Relaxed structures: Fm-3m Rb2S(110) on Pm-3m SrTiO3(110)

1 cell of Rb2S(110) on 2 of SrTiO3(110), with [1-10] along [1-10]; the film is strained by +1.1% and +1.1% in the plane and −0.9% along its normal. The learned potential PET-MAD placed the film on the substrate, for up to three pairs of terminations. DFT then relaxed up to 6 Å on each side of the interface, with the rest of the substrate held and the rest of the film rigid, and the same atoms of each slab alone.

The interface (42 O, 14 Rb, 7 S, 14 Sr and 14 Ti atoms), relaxed in r2SCAN+rVV10:
91
Lattice="0 5.5182 0 -7.804 0 0 0 0 50.4" pbc="T T F"
O -5.85 4.438 6.855
O -1.948 4.438 6.855
O -7.802 2.602 7.761
O -3.9 2.602 7.761
Sr -7.802 0.075 7.937
Sr -3.901 0.075 7.937
Ti -5.852 3.034 7.884
Ti -1.95 3.034 7.884
O -5.852 1.203 9.174
O -1.95 1.203 9.174
O -5.854 3.964 9.434
O -1.952 3.964 9.434
Ti -5.851 0.065 10.661
Ti -1.949 0.065 10.661
Sr -7.803 2.793 10.708
Sr -3.901 2.793 10.708
O -3.902 5.502 10.669
O 0 5.502 10.669
O -5.853 1.38 12.054
O -1.951 1.38 12.054
O -5.853 4.139 12.054
O -1.951 4.139 12.054
Sr -3.902 0 13.434
Sr 0 0 13.434
Ti -5.853 2.759 13.434
O -3.902 2.759 13.434
Ti -1.951 2.759 13.434
O 0 2.759 13.434
O -5.853 1.38 14.813
O -1.951 1.38 14.813
O -5.853 4.139 14.813
O -1.951 4.139 14.813
Ti -5.853 0 16.193
O -3.902 0 16.193
Ti -1.951 0 16.193
O 0 0 16.193
Sr -3.902 2.759 16.193
Sr 0 2.759 16.193
O -5.853 1.38 17.572
O -1.951 1.38 17.572
O -5.853 4.139 17.572
O -1.951 4.139 17.572
Sr -3.902 0 18.952
Sr 0 0 18.952
Ti -5.853 2.759 18.952
O -3.902 2.759 18.952
Ti -1.951 2.759 18.952
O 0 2.759 18.952
O -5.852 4.147 20.277
O -1.951 4.177 20.265
O -5.854 1.385 20.378
O -1.949 1.417 20.394
Ti -1.955 0.047 21.704
Sr -7.766 2.752 21.684
Sr -3.944 2.752 21.683
Ti -5.857 5.501 21.736
O -3.899 5.481 21.715
O -0.001 5.477 21.718
O -1.954 3.945 22.897
O -5.85 3.916 22.953
O -5.853 1.177 23.205
O -1.951 1.168 23.238
Sr -7.751 0.064 24.42
Sr -3.956 0.062 24.418
Ti -1.952 2.978 24.396
O -0.049 2.606 24.549
O -3.853 2.603 24.555
Ti -5.853 2.848 24.578
O -5.854 4.3 25.506
O -1.951 4.357 25.566
S -5.859 1.37 26.99
Rb -3.947 3.909 27.447
Rb -7.76 3.915 27.452
Rb -3.905 1.167 29.945
Rb -0.02 1.165 29.945
S -1.961 3.912 30.098
S -5.862 1.152 32.698
Rb -7.803 3.914 32.696
Rb -3.926 3.915 32.696
Rb -3.901 1.155 35.399
Rb -0.024 1.156 35.399
S -1.96 3.911 35.401
S -5.862 1.152 38.103
Rb -7.803 3.914 38.102
Rb -3.926 3.915 38.102
Rb -0.053 1.156 40.749
Rb -3.873 1.157 40.756
S -1.968 3.916 40.91
S -5.873 1.158 43.31
Rb -4.05 3.917 43.545
Rb -7.697 3.921 43.553

The strained slab of Fm-3m Rb2S(110) alone (14 Rb and 7 S atoms), relaxed in r2SCAN+rVV10:
21
Lattice="0 5.5182 0 -7.804 0 0 0 0 30.24" pbc="T T F"
Rb -7.697 3.91 6.972
Rb -4.049 3.908 6.976
S -5.874 1.146 7.207
S -1.969 3.911 9.612
Rb -3.872 1.151 9.758
Rb -0.061 1.15 9.764
S -5.865 1.143 12.413
Rb -3.928 3.907 12.411
Rb -0.001 3.906 12.411
Rb -3.903 1.147 15.114
Rb -0.026 1.147 15.114
S -1.963 3.903 15.116
S -5.865 1.143 17.819
Rb -3.928 3.907 17.817
Rb -0.001 3.906 17.817
Rb -3.876 1.148 20.471
Rb -0.056 1.147 20.464
S -1.97 3.908 20.625
S -5.876 1.15 23.025
Rb -7.699 3.912 23.268
Rb -4.052 3.908 23.26
